Relaxed structures from a DFT study of Re on Si's site in SiC (P63mc)

They can include metastable forms and reference structures, such as a clean host or a free molecule. Learned potentials proposed many of the starting structures, and made any amorphous part.

A periodic cell (C48ReSi47, atomic moments summing to 2.4 μB), relaxed in r2SCAN:
96
Lattice="0 0 10.0772 9.2335 5.3309 0 0 10.6619 0" pbc="T T T"
Si 1.559 2.7 0.008
Si 3.08 5.336 0.002
Si 6.134 5.317 0.006
Si 1.564 7.965 0.003
Si 7.681 8.034 0.002
Si 3.118 10.663 0.007
Si 6.16 10.661 0.002
Si 7.671 13.313 0.007
C 1.546 2.678 1.893
C 4.617 2.666 1.884
C 0.003 5.334 1.886
C 3.079 5.334 1.888
C 6.149 5.332 1.891
C 1.545 7.997 1.89
C 4.621 7.997 1.886
C 7.699 8 1.889
C 3.091 10.662 1.893
C 6.159 10.661 1.888
C 7.692 13.32 1.891
C 0.016 10.669 1.99
Si 0.009 1.801 2.54
Si 3.079 1.779 2.519
Si 4.611 4.442 2.519
Si 7.683 4.435 2.513
Si 1.541 4.451 2.52
Si 3.084 7.106 2.519
Si 6.155 7.106 2.517
Si 1.565 9.769 2.542
Si 4.625 9.771 2.52
Si 7.695 9.78 2.519
Si 6.152 12.435 2.519
Si 9.231 12.439 2.518
C 3.074 1.775 4.413
C 1.537 4.448 4.413
C 4.609 4.438 4.41
C 7.686 4.437 4.422
C 3.081 7.106 4.411
C 6.156 7.107 4.412
C 9.232 7.115 4.433
C 1.544 9.769 4.433
C 4.62 9.77 4.413
C 7.694 9.778 4.411
C 6.147 12.435 4.41
C 9.232 12.44 4.412
Si 1.541 2.674 5.038
Si 4.613 2.664 5.037
Si 3.078 5.331 5.037
Si 6.147 5.327 5.031
Si 9.23 5.329 5.044
Si 1.543 7.989 5.035
Si 4.618 7.995 5.039
Si 7.69 8.004 5.035
Si 3.086 10.661 5.038
Si 6.155 10.662 5.037
Si 9.232 10.664 5.039
Si 7.687 13.322 5.031
C 1.541 2.677 6.921
C 4.614 2.664 6.924
C 3.077 5.331 6.922
C 6.141 5.327 6.914
C 1.546 7.987 6.919
C 4.615 7.995 6.926
C 7.689 8.008 6.918
C 3.087 10.658 6.921
C 6.154 10.661 6.922
C 9.231 10.662 6.926
C 7.683 13.317 6.915
C 0 0 6.958
Si 1.57 0.907 7.542
Si 7.662 6.235 7.526
Si 9.229 14.179 7.527
Si -0.001 3.555 7.557
Si 3.082 3.56 7.559
Si 6.152 3.552 7.553
Si 1.54 6.213 7.557
Si 4.61 6.22 7.562
Si 3.079 8.884 7.557
Si 6.151 8.89 7.557
Si 7.691 11.544 7.562
Si 4.623 11.551 7.559
C 1.675 0.97 9.42
C 6.148 3.549 9.445
C 7.563 6.283 9.404
C 9.221 14.067 9.405
C 0.003 3.557 9.453
C 3.091 3.576 9.452
C 1.544 6.202 9.45
C 4.599 6.222 9.455
C 3.081 8.886 9.453
C 6.143 8.898 9.45
C 7.687 11.533 9.455
C 4.64 11.55 9.451
Re 9.217 15.982 10.041
Si 4.614 2.664 10.072
Si 4.616 7.992 10.076
Si 9.229 10.664 10.075

A periodic cell (C48ReSi47, charge +2, atomic moments summing to 0.9 μB), relaxed in r2SCAN:
96
Lattice="0 0 10.0772 9.2335 5.3309 0 0 10.6619 0" pbc="T T T"
Si 1.548 2.719 0.018
Si 4.613 2.664 0.005
Si 0.006 5.339 0.007
Si 3.083 5.33 0.006
Si 6.106 5.312 0.017
Si 1.599 7.955 0.02
Si 4.627 7.998 0.006
Si 7.688 8.068 0.02
Si 3.127 10.644 0.017
Si 6.157 10.666 0.006
Si 7.652 13.294 0.018
C 1.543 2.668 1.89
C 4.616 2.666 1.888
C 0.001 5.333 1.889
C 3.077 5.331 1.888
C 6.144 5.333 1.892
C 1.544 7.991 1.895
C 4.618 7.996 1.889
C 7.692 8.003 1.895
C 3.083 10.665 1.89
C 6.155 10.662 1.888
C 7.69 13.317 1.893
C 9.209 15.975 1.901
Si 0.001 1.823 2.531
Si 3.083 1.78 2.524
Si 4.603 4.438 2.528
Si 7.641 4.412 2.542
Si 1.539 4.453 2.526
Si 3.087 7.101 2.53
Si 6.149 7.11 2.526
Si 1.58 9.751 2.532
Si 4.625 9.769 2.526
Si 7.693 9.786 2.53
Si 6.145 12.43 2.528
Si 9.232 12.433 2.526
C 3.078 1.777 4.411
C 1.538 4.445 4.413
C 4.613 4.441 4.415
C 7.687 4.438 4.423
C 3.079 7.107 4.418
C 6.153 7.107 4.415
C 9.232 7.105 4.413
C 1.536 9.773 4.414
C 4.618 9.771 4.413
C 7.694 9.775 4.418
C 6.152 12.437 4.416
C 9.231 12.438 4.415
Si 1.546 2.672 5.027
Si 4.617 2.666 5.038
Si 0 5.33 5.04
Si 3.077 5.331 5.039
Si 6.145 5.332 5.035
Si 9.228 5.327 5.029
Si 1.538 7.988 5.032
Si 4.616 7.997 5.039
Si 7.687 8 5.031
Si 3.087 10.664 5.027
Si 6.155 10.661 5.039
Si 7.691 13.318 5.036
C 1.54 2.675 6.916
C 4.617 2.666 6.925
C 0.001 5.332 6.927
C 3.079 5.332 6.925
C 6.147 5.328 6.927
C 9.232 5.33 6.938
C 1.544 7.994 6.928
C 4.618 7.997 6.926
C 7.695 8.002 6.926
C 3.087 10.658 6.916
C 6.156 10.663 6.925
C 7.688 13.322 6.929
Si 1.563 0.902 7.495
Si 3.084 3.558 7.549
Si 7.673 6.229 7.507
Si 4.623 11.553 7.549
Si 9.232 14.194 7.508
Si 0.003 3.56 7.552
Si 6.151 3.551 7.552
Si 1.542 6.213 7.553
Si 4.61 6.223 7.553
Si 3.085 8.885 7.552
Si 6.152 8.891 7.553
Si 7.695 11.542 7.553
C 1.593 0.924 9.408
C 0.007 3.563 9.449
C 3.087 3.555 9.447
C 6.157 3.555 9.449
C 1.55 6.208 9.448
C 4.611 6.225 9.45
C 7.635 6.283 9.443
C 0.023 8.801 9.447
C 3.089 8.887 9.449
C 6.151 8.901 9.448
C 7.696 11.541 9.45
C 4.62 11.558 9.446
Re 9.226 5.327 10.028

A periodic cell (C48ReSi47, charge +3), relaxed in r2SCAN:
96
Lattice="0 0 10.0772 9.2335 5.3309 0 0 10.6619 0" pbc="T T T"
C 1.561 2.678 1.869
C 4.614 2.667 1.881
C -0.001 5.338 1.883
C 3.08 5.328 1.881
C 6.149 5.327 1.886
C 1.537 7.996 1.881
C 4.611 7.998 1.882
C 7.661 8.017 1.876
C 0.001 10.625 1.875
C 3.084 10.657 1.883
C 6.154 10.662 1.88
C 7.694 13.321 1.883
Si 4.607 4.436 2.528
Si 1.539 4.509 2.541
Si -0.001 7.117 2.528
Si 3.078 7.107 2.527
Si 6.091 7.076 2.543
Re 9.229 7.105 2.515
Si 1.598 9.734 2.541
Si 4.625 9.768 2.527
Si 7.69 9.844 2.541
Si 3.136 12.405 2.541
Si 6.155 12.438 2.527
Si 7.635 15.065 2.543
C 0 1.777 4.421
C 1.539 4.449 4.417
C 4.615 4.442 4.414
C 3.076 7.106 4.413
C 6.145 7.105 4.419
C 1.545 9.767 4.417
C 4.615 9.773 4.416
C 7.691 9.782 4.417
C 3.083 12.435 4.417
C 6.153 12.438 4.413
C 9.232 12.438 4.416
C 7.687 15.096 4.419
Si 4.629 2.672 5.05
Si 3.09 5.338 5.05
Si 1.539 7.981 5.05
Si 6.142 10.669 5.05
Si 1.608 2.706 5.063
Si 0 5.34 5.054
Si 6.146 5.325 5.055
Si 4.601 8.002 5.05
Si 7.623 8.037 5.062
Si -0.001 10.579 5.063
Si 3.085 10.656 5.053
Si 7.692 13.31 5.051
C 0.001 0.002 6.926
C 1.538 2.664 6.927
C 0 5.337 6.93
C 3.078 5.333 6.93
C 6.151 5.328 6.93
C 1.541 7.995 6.93
C 4.616 7.995 6.93
C 7.698 7.995 6.925
C 3.083 10.658 6.929
C 6.156 10.664 6.93
C 4.618 13.325 6.929
C 7.693 13.327 6.93
Si 0.002 3.567 7.541
Si 7.684 6.213 7.542
Si 6.145 8.891 7.55
Si 1.552 11.544 7.541
Si 3.092 3.562 7.551
Si 1.542 6.22 7.561
Si 4.616 6.22 7.561
Si 0 8.87 7.55
Si 3.079 8.883 7.56
Si 4.619 11.551 7.56
Si 7.694 11.551 7.561
Si 6.156 14.213 7.561
C 0.003 3.562 9.441
C 7.691 6.217 9.442
C 1.547 11.547 9.441
C 3.085 3.558 9.454
C 6.157 3.554 9.454
C 1.54 6.221 9.454
C 4.618 6.22 9.454
C 0.001 8.88 9.454
C 3.08 8.886 9.453
C 6.153 8.888 9.454
C 4.619 11.55 9.453
C 7.697 11.551 9.453
Si 1.543 2.667 9.993
Si 7.693 7.999 9.994
Si 0.002 10.659 9.994
Si 0.001 5.343 10.067
Si 3.077 5.339 10.067
Si 6.146 5.325 10.067
Si 1.547 7.995 10.066
Si 4.61 7.992 10.067
Si 3.089 10.656 10.066
Si 6.158 10.67 10.066
Si 4.623 13.322 10.067
Si 7.688 13.323 10.068

A periodic cell (C48ReSi47, charge +1, atomic moments summing to 1.8 μB), relaxed in r2SCAN:
96
Lattice="0 0 10.0772 9.2335 5.3309 0 0 10.6619 0" pbc="T T T"
C 1.606 2.704 1.855
C 4.625 2.67 1.884
C -0.001 5.333 1.887
C 3.087 5.336 1.884
C 6.153 5.329 1.89
C 1.541 7.983 1.884
C 4.602 8 1.885
C 7.618 8.039 1.855
C -0.001 10.576 1.855
C 3.08 10.66 1.886
C 6.145 10.671 1.883
C 7.691 13.312 1.885
Si 4.613 4.441 2.523
Si 1.547 4.482 2.529
Si 3.077 7.107 2.522
Si 6.113 7.097 2.529
Re 9.23 7.106 2.52
Si 1.569 9.742 2.528
Si 4.617 9.771 2.521
Si 7.681 9.815 2.528
Si 3.116 12.426 2.529
Si 6.154 12.438 2.522
Si 9.231 12.44 2.522
Si 7.664 15.072 2.529
C 1.542 4.446 4.416
C 4.617 4.443 4.414
C -0.001 7.107 4.413
C 3.077 7.107 4.412
C 6.15 7.109 4.416
C 1.541 9.767 4.415
C 4.616 9.773 4.413
C 7.69 9.778 4.415
C 3.083 12.439 4.415
C 6.154 12.439 4.412
C 7.693 15.098 4.417
C 9.232 7.107 4.504
Si 4.623 2.669 5.042
Si 0 5.334 5.042
Si 3.084 5.335 5.042
Si 6.154 5.329 5.043
Si 1.54 7.989 5.041
Si 4.61 7.999 5.042
Si 3.081 10.66 5.042
Si 6.15 10.666 5.041
Si 7.693 13.319 5.042
Si 1.569 2.683 5.059
Si 7.665 8.014 5.059
Si 0.001 10.627 5.06
C 1.545 2.668 6.938
C 0 5.332 6.925
C 3.08 5.333 6.926
C 6.155 5.33 6.926
C 1.54 7.993 6.925
C 4.614 7.996 6.926
C 7.689 8.001 6.938
C 0.001 10.654 6.939
C 3.08 10.66 6.925
C 6.153 10.664 6.925
C 4.62 13.327 6.926
C 7.693 13.324 6.926
Si 0.001 3.56 7.552
Si 3.09 3.56 7.554
Si 1.541 6.218 7.557
Si 4.619 6.221 7.558
Si 7.691 6.217 7.551
Si 0.001 8.871 7.554
Si 3.077 8.884 7.557
Si 6.145 8.892 7.553
Si 1.546 11.547 7.551
Si 7.694 11.549 7.558
Si 4.617 11.552 7.557
Si 6.159 14.215 7.558
C 0.001 3.557 9.447
C 3.091 3.562 9.445
C 7.693 6.218 9.447
C 0 8.87 9.445
C 6.143 8.892 9.445
C 1.542 11.549 9.447
C 1.541 6.216 9.452
C 4.62 6.222 9.453
C 3.076 8.886 9.452
C 7.695 11.547 9.452
C 4.615 11.553 9.452
C 6.16 14.217 9.453
Si 1.548 2.671 10.028
Si 7.683 8.003 10.029
Si 0 10.648 10.029
Si 0 5.334 10.074
Si 3.081 5.336 10.073
Si 6.153 5.329 10.075
Si 1.542 7.991 10.072
Si 4.611 7.997 10.073
Si 3.08 10.66 10.073
Si 6.152 10.667 10.072
Si 4.622 13.327 10.072
Si 7.692 13.322 10.074

A periodic cell (C48ReSi47, charge -1), relaxed in r2SCAN:
96
Lattice="0 0 10.0772 9.2335 5.3309 0 0 10.6619 0" pbc="T T T"
Si 4.624 2.679 0.003
Si 3.085 5.342 0.003
Si 6.16 5.343 0.007
Si 1.536 7.994 0.005
Si 4.609 8.01 0.004
Si 3.07 10.674 0.006
Si 6.146 10.672 0.004
Si 9.231 10.659 0.007
Si 7.697 13.325 0.006
C 1.645 2.736 1.848
C 7.593 8.053 1.846
C 9.224 15.889 1.847
C 4.645 2.683 1.888
C 6.155 5.338 1.894
C 3.101 5.358 1.888
C 1.545 7.974 1.889
C 4.591 8.014 1.889
C 3.074 10.671 1.892
C 6.131 10.69 1.888
C 9.231 10.666 1.892
C 7.691 13.309 1.891
Si 1.559 4.475 2.512
Si 4.621 4.453 2.52
Si 3.078 7.117 2.523
Si 6.131 7.125 2.51
Si 1.539 9.755 2.514
Si 4.607 9.783 2.52
Si 7.669 9.793 2.512
Si 6.156 12.446 2.523
Si 9.231 12.437 2.52
Si 3.109 12.453 2.512
Si 7.689 15.087 2.512
Re 0.017 1.793 2.593
C 3.082 1.789 4.413
C 7.698 4.449 4.414
C 1.541 4.451 4.413
C 4.618 4.452 4.415
C 0 7.114 4.415
C 3.076 7.118 4.416
C 6.153 7.121 4.413
C 1.538 9.779 4.414
C 4.615 9.784 4.415
C 7.691 9.781 4.412
C 6.159 12.449 4.416
C 9.232 7.116 4.628
Si 4.62 2.675 5.036
Si -0.001 5.334 5.036
Si 3.078 5.34 5.035
Si 6.162 5.344 5.035
Si 1.539 8.006 5.037
Si 4.616 8.006 5.035
Si 3.074 10.674 5.036
Si 6.157 10.672 5.035
Si 7.697 13.337 5.038
Si 0.003 0.009 5.066
Si 1.542 2.674 5.068
Si 7.695 8.007 5.064
C 4.622 2.677 6.924
C 0 5.336 6.926
C 3.083 5.341 6.923
C 6.157 5.341 6.924
C 1.539 7.999 6.926
C 4.612 8.007 6.924
C 3.076 10.672 6.926
C 6.151 10.672 6.923
C 7.694 13.331 6.927
C 1.558 2.684 6.957
C 7.675 8.016 6.956
C 0 10.648 6.958
Si 1.538 0.897 7.564
Si 3.091 3.57 7.564
Si 6.161 3.564 7.557
Si 1.541 6.223 7.557
Si 4.62 6.232 7.556
Si 7.695 6.229 7.562
Si 0.001 8.879 7.566
Si 3.074 8.894 7.558
Si 6.143 8.901 7.565
Si 9.232 8.891 7.564
Si 4.615 11.562 7.557
Si 7.693 11.554 7.557
C 3.1 3.574 9.446
C 0.001 8.864 9.447
C 6.131 8.906 9.445
C 1.537 0.895 9.457
C 6.165 3.563 9.453
C 1.54 6.218 9.453
C 4.621 6.234 9.453
C 7.693 6.225 9.452
C 3.068 8.895 9.453
C 9.232 8.89 9.457
C 7.692 11.55 9.453
C 4.611 11.565 9.453
Si 1.554 2.682 10.063
Si 7.672 8.009 10.066
Si 9.228 15.98 10.066

A periodic cell (C48ReSi47, charge -1, atomic moments summing to 1.4 μB), relaxed in r2SCAN:
96
Lattice="0 0 10.0772 9.2335 5.3309 0 0 10.6619 0" pbc="T T T"
Si 0 5.324 0
Si 6.162 5.334 0
Si 3.072 10.665 0
C 1.654 2.73 1.831
C 7.587 8.051 1.841
C 9.229 15.873 1.837
C 0 5.322 1.89
C 3.096 5.343 1.879
C 6.159 5.332 1.89
C 1.546 7.964 1.883
C 4.594 8.007 1.885
C 3.071 10.664 1.89
C 6.132 10.684 1.884
C 4.638 13.336 1.88
C 7.694 13.303 1.884
Si 4.618 4.443 2.514
Si 1.561 4.457 2.518
Si 3.079 7.105 2.512
Si 6.127 7.117 2.508
Si 1.543 9.736 2.518
Si 4.607 9.776 2.516
Si 7.664 9.794 2.518
Si 3.105 12.45 2.519
Si 6.155 12.442 2.512
Si 9.232 12.429 2.516
Si 7.689 15.077 2.508
Re 0.023 1.788 2.553
C 3.074 1.778 4.413
C 1.538 4.44 4.412
C 4.614 4.441 4.409
C 3.077 7.105 4.408
C 6.149 7.108 4.411
C 1.533 9.767 4.415
C 4.61 9.775 4.411
C 7.686 9.773 4.416
C 6.153 12.44 4.408
C 9.231 12.433 4.411
C 7.691 15.101 4.41
C 9.224 7.106 4.609
Si 4.615 2.666 5.034
Si 3.077 5.33 5.034
Si 6.156 5.332 5.034
Si 1.538 7.99 5.033
Si 4.613 7.997 5.031
Si 3.07 10.664 5.035
Si 6.15 10.665 5.033
Si 9.231 10.655 5.035
Si 7.693 13.325 5.031
Si 1.537 2.666 5.059
Si 7.681 7.999 5.072
Si 9.226 15.983 5.069
C 3.084 5.336 6.919
C 6.155 5.33 6.921
C 1.541 7.989 6.92
C 4.613 7.999 6.92
C 3.077 10.66 6.921
C 6.151 10.667 6.92
C 9.232 10.661 6.921
C 4.625 13.328 6.919
C 7.695 13.322 6.92
C 1.559 2.676 6.95
C 7.677 8.007 6.954
C 0 10.641 6.953
Si 0.003 3.556 7.561
Si 3.094 3.562 7.557
Si 1.541 6.214 7.555
Si 4.621 6.224 7.556
Si 7.693 6.218 7.559
Si 0.004 8.868 7.564
Si 3.075 8.885 7.557
Si 6.144 8.896 7.566
Si 7.694 11.547 7.557
Si 1.543 11.55 7.56
Si 4.613 11.553 7.555
Si 6.162 14.216 7.556
C 0 3.56 9.446
C 3.098 3.565 9.433
C 1.543 6.213 9.449
C 7.688 6.215 9.443
C 0.006 8.87 9.44
C 6.149 8.895 9.443
C 1.545 11.546 9.445
C 4.614 11.556 9.449
C 4.623 6.226 9.452
C 3.075 8.886 9.451
C 7.694 11.546 9.451
C 6.165 14.218 9.451
Si 1.542 2.666 10.057
Si 4.62 2.67 10.071
Si 3.084 5.33 10.071
Si 9.227 5.337 10.072
Si 1.537 7.99 10.074
Si 4.618 8.004 10.075
Si 7.699 7.986 10.076
Si 6.15 10.663 10.075
Si 7.702 13.324 10.074

A periodic cell (C48ReSi47, charge -3, atomic moments summing to 0.9 μB), relaxed in r2SCAN:
96
Lattice="0 0 10.0772 9.2335 5.3309 0 0 10.6619 0" pbc="T T T"
Si 1.54 2.667 0.012
Si 4.624 2.676 0.004
Si 0.001 5.317 0.005
Si 3.091 5.332 0.004
Si 6.165 5.337 0.006
Si 9.231 5.331 0.002
Si 1.536 7.991 0.004
Si 4.616 8.004 0.009
Si 7.693 7.995 0.001
Si 3.065 10.67 0.005
Si 6.149 10.663 0.004
Si 7.7 13.323 0.009
C 1.671 2.744 1.838
C 7.576 8.048 1.823
C 9.218 15.864 1.825
C 0 5.327 1.89
C 6.149 5.327 1.886
C 3.097 5.355 1.885
C 1.544 7.965 1.886
C 4.594 8.002 1.889
C 3.075 10.664 1.89
C 6.131 10.682 1.887
C 4.647 13.331 1.885
C 7.689 13.305 1.889
Si 3.091 1.794 2.507
Si 1.56 4.446 2.507
Si 4.617 4.443 2.506
Si 7.701 4.445 2.509
Si 3.079 7.11 2.509
Si 6.162 7.112 2.508
Si 1.523 9.753 2.499
Si 4.606 9.771 2.513
Si 7.669 9.768 2.498
Si 6.158 12.438 2.509
Si 9.226 12.431 2.513
Re 0.004 1.779 2.61
C 3.08 1.779 4.41
C 1.542 4.441 4.41
C 4.617 4.442 4.408
C 3.077 7.11 4.407
C 6.146 7.111 4.41
C 1.531 9.768 4.404
C 4.609 9.774 4.41
C 7.687 9.767 4.404
C 6.157 12.436 4.407
C 9.231 12.431 4.411
C 7.692 15.093 4.411
C 9.23 7.104 4.668
Si 0 5.315 5.027
Si 3.077 5.331 5.028
Si 6.168 5.338 5.028
Si 1.537 7.995 5.026
Si 4.616 7.996 5.029
Si 3.064 10.668 5.027
Si 6.155 10.66 5.026
Si 4.617 13.325 5.029
Si 7.694 13.326 5.029
Si 1.529 2.658 5.058
Si 9.225 5.343 5.055
Si 7.702 7.981 5.054
C 4.624 2.67 6.918
C 3.086 5.334 6.918
C 6.154 5.33 6.917
C 1.538 7.986 6.917
C 4.607 8.001 6.921
C 3.074 10.661 6.917
C 6.147 10.666 6.917
C 9.232 10.659 6.917
C 7.693 13.316 6.921
C 1.565 2.68 6.955
C 7.669 8.014 6.954
C 0.002 10.63 6.954
Si 1.537 0.889 7.559
Si 0.001 3.551 7.558
Si 3.095 3.563 7.569
Si 6.162 3.557 7.555
Si 1.541 6.21 7.551
Si 4.623 6.224 7.555
Si 7.697 6.221 7.551
Si 0.002 8.867 7.568
Si 3.07 8.888 7.556
Si 6.142 8.895 7.567
Si 7.694 11.541 7.556
Si 4.61 11.556 7.551
C 0.005 3.558 9.444
C 3.105 3.569 9.44
C 1.546 6.212 9.448
C 4.626 6.231 9.449
C 7.692 6.218 9.436
C 0.004 8.856 9.439
C 6.133 8.903 9.438
C 1.545 11.552 9.446
C 4.613 11.56 9.447
C 6.17 14.218 9.449
C 3.071 8.889 9.451
C 7.695 11.543 9.451

A periodic cell (C48ReSi47, charge -3, atomic moments summing to 2.5 μB), relaxed in r2SCAN:
96
Lattice="0 0 10.0772 9.2335 5.3309 0 0 10.6619 0" pbc="T T T"
Si 4.619 2.672 0.009
Si 3.085 5.33 0.009
Si 6.164 5.335 0.008
Si 9.229 5.333 0.012
Si 1.535 7.992 0.011
Si 4.616 8.004 0.012
Si 7.694 7.991 0.01
Si 3.068 10.666 0.007
Si 6.15 10.661 0.012
Si 9.232 10.652 0.006
Si 7.701 13.323 0.012
C 1.722 2.77 1.789
C 7.552 8.071 1.823
C 9.228 15.834 1.825
C 6.149 5.326 1.888
C 3.088 5.352 1.893
C 1.55 7.976 1.893
C 4.594 8 1.893
C 3.087 10.654 1.885
C 6.144 10.681 1.893
C 9.232 10.673 1.885
C 4.642 13.326 1.892
C 7.687 13.306 1.893
Re 0.065 1.818 2.548
Si 3.07 1.776 2.51
Si 1.532 4.433 2.511
Si 4.611 4.438 2.506
Si 7.704 4.447 2.505
Si 3.075 7.109 2.511
Si 6.163 7.113 2.505
Si 1.526 9.78 2.514
Si 4.616 9.772 2.508
Si 7.696 9.757 2.514
Si 6.157 12.436 2.511
Si 9.232 12.439 2.507
C 3.08 1.78 4.412
C 1.542 4.443 4.413
C 4.617 4.442 4.409
C 3.076 7.108 4.41
C 6.144 7.111 4.41
C 1.532 9.764 4.418
C 4.609 9.773 4.41
C 7.683 9.771 4.418
C 6.156 12.437 4.41
C 9.231 12.432 4.41
C 7.692 15.093 4.41
C 9.205 7.091 4.63
Si 1.517 2.652 5.032
Si 4.617 2.665 5.03
Si 3.078 5.33 5.03
Si 6.165 5.336 5.028
Si 1.537 7.994 5.029
Si 4.614 7.996 5.029
Si 9.231 10.648 5.027
Si 3.065 10.666 5.026
Si 6.152 10.66 5.029
Si 7.693 13.325 5.029
Si 9.22 5.331 5.064
Si 7.688 7.984 5.065
C 1.558 2.676 6.943
C 3.082 5.335 6.919
C 6.153 5.329 6.92
C 1.539 7.986 6.92
C 4.608 7.999 6.922
C 3.076 10.661 6.919
C 6.146 10.667 6.92
C 9.232 10.661 6.919
C 4.623 13.329 6.919
C 7.693 13.318 6.921
C 7.668 8.011 6.956
C 0 10.632 6.956
Si 1.538 0.887 7.558
Si 3.093 3.562 7.558
Si 1.541 6.213 7.558
Si 4.62 6.223 7.559
Si 7.696 6.219 7.558
Si 0.004 8.866 7.57
Si 3.071 8.886 7.558
Si 6.141 8.897 7.57
Si 9.232 8.883 7.558
Si 7.692 11.544 7.558
Si 4.613 11.555 7.558
Si 6.161 14.216 7.559
C 0 3.56 9.439
C 3.109 3.572 9.425
C 7.689 6.216 9.441
C 0.003 8.86 9.441
C 6.135 8.9 9.441
C 1.544 11.547 9.439
C 1.544 6.213 9.451
C 4.623 6.228 9.452
C 3.072 8.886 9.45
C 7.692 11.544 9.45
C 4.614 11.558 9.451
C 6.167 14.217 9.452
Si 1.549 2.671 10.062

A periodic cell (C48ReSi47, charge -2, atomic moments summing to 0.5 μB), relaxed in r2SCAN:
96
Lattice="0 0 10.0772 9.2335 5.3309 0 0 10.6619 0" pbc="T T T"
Si 1.54 2.676 0.012
Si 4.623 2.679 0.007
Si 0.001 5.327 0.008
Si 3.086 5.341 0.007
Si 6.166 5.345 0.007
Si 9.223 5.338 0.001
Si 1.536 7.996 0.004
Si 4.614 8.013 0.005
Si 7.688 7.998 0
Si 3.067 10.677 0.008
Si 6.146 10.671 0.004
Si 7.701 13.329 0.005
C 7.577 8.046 1.83
C 9.209 15.879 1.832
C 1.647 2.738 1.858
C 6.153 5.337 1.894
C 3.097 5.36 1.889
C 1.541 7.975 1.889
C 4.585 8.017 1.888
C 3.067 10.674 1.894
C 6.131 10.687 1.889
C 9.232 10.659 1.895
C 4.644 13.342 1.888
C 7.69 13.302 1.888
Si 3.095 1.802 2.518
Si 1.562 4.457 2.518
Si 4.615 4.45 2.517
Si 3.074 7.118 2.514
Si 6.127 7.129 2.503
Si 1.523 9.76 2.511
Si 4.603 9.785 2.517
Si 7.667 9.778 2.51
Si 6.155 12.443 2.514
Si 9.229 12.434 2.517
Si 7.689 15.081 2.504
Re 9.232 7.114 2.61
C 3.083 1.788 4.418
C 7.697 4.449 4.41
C 1.545 4.453 4.418
C 4.618 4.451 4.413
C 0.001 7.111 4.413
C 3.08 7.117 4.412
C 6.156 7.119 4.409
C 1.536 9.777 4.411
C 4.612 9.785 4.413
C 7.69 9.781 4.411
C 6.157 12.448 4.411
C 0.015 1.793 4.662
Si 4.619 2.675 5.035
Si 0.001 5.328 5.034
Si 3.08 5.34 5.036
Si 6.163 5.344 5.03
Si 1.541 8.004 5.031
Si 4.62 8.006 5.03
Si 3.069 10.676 5.035
Si 6.156 10.671 5.03
Si 7.697 13.337 5.03
Si 0.008 0.018 5.062
Si 1.543 2.675 5.074
Si 7.707 8.006 5.06
C 4.625 2.676 6.925
C -0.001 5.339 6.924
C 3.085 5.345 6.925
C 6.156 5.339 6.92
C 1.541 7.999 6.921
C 4.613 8.007 6.921
C 3.076 10.67 6.924
C 6.152 10.675 6.92
C 7.695 13.331 6.921
C 1.567 2.69 6.967
C 7.675 8.018 6.956
C 0.002 10.645 6.957
Si 1.54 0.9 7.566
Si 0.004 3.562 7.566
Si 3.096 3.572 7.574
Si 6.163 3.564 7.558
Si 1.541 6.223 7.559
Si 4.623 6.232 7.558
Si 7.695 6.228 7.558
Si 0.003 8.877 7.567
Si 3.075 8.895 7.559
Si 6.144 8.903 7.566
Si 4.614 11.562 7.559
Si 7.695 11.555 7.559
C 7.689 6.225 9.44
C 0.005 8.869 9.441
C 6.137 8.909 9.44
C 1.541 0.896 9.455
C 0 3.565 9.454
C 3.101 3.575 9.451
C 6.167 3.564 9.454
C 1.544 6.219 9.453
C 4.625 6.236 9.454
C 3.071 8.896 9.453
C 4.612 11.566 9.453
C 7.694 11.55 9.454

A periodic cell (C48ReSi47, charge -2, atomic moments summing to 1.9 μB), relaxed in r2SCAN:
96
Lattice="0 0 10.0772 9.2335 5.3309 0 0 10.6619 0" pbc="T T T"
Si 4.624 2.684 0.004
Si 0.001 5.329 0.008
Si 3.09 5.34 0.004
Si 6.162 5.343 0.01
Si 9.229 5.344 0.007
Si 1.539 8 0.007
Si 4.62 8.012 0.012
Si 7.697 7.998 0.007
Si 3.07 10.676 0.008
Si 6.151 10.672 0.007
Si 7.702 13.335 0.012
C 1.702 2.768 1.825
C 7.572 8.06 1.836
C 9.221 15.867 1.837
C 0.001 5.337 1.896
C 6.149 5.335 1.89
C 3.094 5.363 1.888
C 1.546 7.974 1.891
C 4.599 8.011 1.895
C 3.077 10.672 1.895
C 6.134 10.691 1.891
C 4.647 13.338 1.888
C 7.692 13.318 1.895
Re 0.041 1.809 2.541
Si 3.103 1.799 2.519
Si 1.562 4.464 2.52
Si 4.615 4.45 2.512
Si 7.695 4.454 2.517
Si 3.081 7.12 2.516
Si 6.158 7.114 2.516
Si 1.535 9.753 2.513
Si 4.608 9.78 2.518
Si 7.668 9.791 2.513
Si 6.16 12.449 2.516
Si 9.227 12.441 2.518
C 3.073 1.786 4.417
C 1.536 4.447 4.418
C 4.612 4.449 4.413
C 7.686 4.437 4.417
C 3.072 7.115 4.414
C 6.14 7.116 4.417
C 1.528 9.776 4.416
C 4.606 9.782 4.415
C 7.683 9.774 4.416
C 6.151 12.444 4.414
C 9.228 12.438 4.416
C 9.21 7.103 4.617
Si 4.613 2.672 5.037
Si 3.074 5.337 5.037
Si 6.159 5.341 5.035
Si 1.533 8.001 5.035
Si 4.61 8.004 5.036
Si 3.065 10.672 5.035
Si 6.15 10.668 5.034
Si 9.228 10.657 5.035
Si 7.691 13.331 5.037
Si 1.522 2.665 5.052
Si 9.212 5.335 5.069
Si 7.681 7.988 5.07
C 4.624 2.677 6.923
C 3.085 5.343 6.923
C 6.154 5.339 6.924
C 1.541 7.996 6.924
C 4.61 8.009 6.926
C 3.076 10.669 6.924
C 6.15 10.675 6.924
C 9.232 10.669 6.924
C 7.695 13.328 6.927
C 1.559 2.685 6.952
C 7.674 8.018 6.958
C 0.001 10.645 6.957
Si 1.54 0.897 7.564
Si 0.002 3.562 7.564
Si 3.093 3.57 7.564
Si 6.163 3.563 7.561
Si 1.542 6.221 7.559
Si 4.621 6.233 7.562
Si 7.696 6.228 7.562
Si 0.004 8.877 7.572
Si 3.074 8.895 7.563
Si 6.144 8.905 7.572
Si 4.613 11.563 7.558
Si 7.694 11.554 7.564
C 1.546 0.897 9.448
C 0.004 3.568 9.448
C 3.106 3.578 9.434
C 7.69 6.224 9.446
C 0.008 8.872 9.445
C 6.143 8.909 9.446
C 6.17 3.565 9.454
C 1.546 6.221 9.454
C 4.626 6.238 9.454
C 3.075 8.896 9.457
C 4.615 11.567 9.454
C 7.697 11.555 9.458
Si 1.546 2.677 10.072
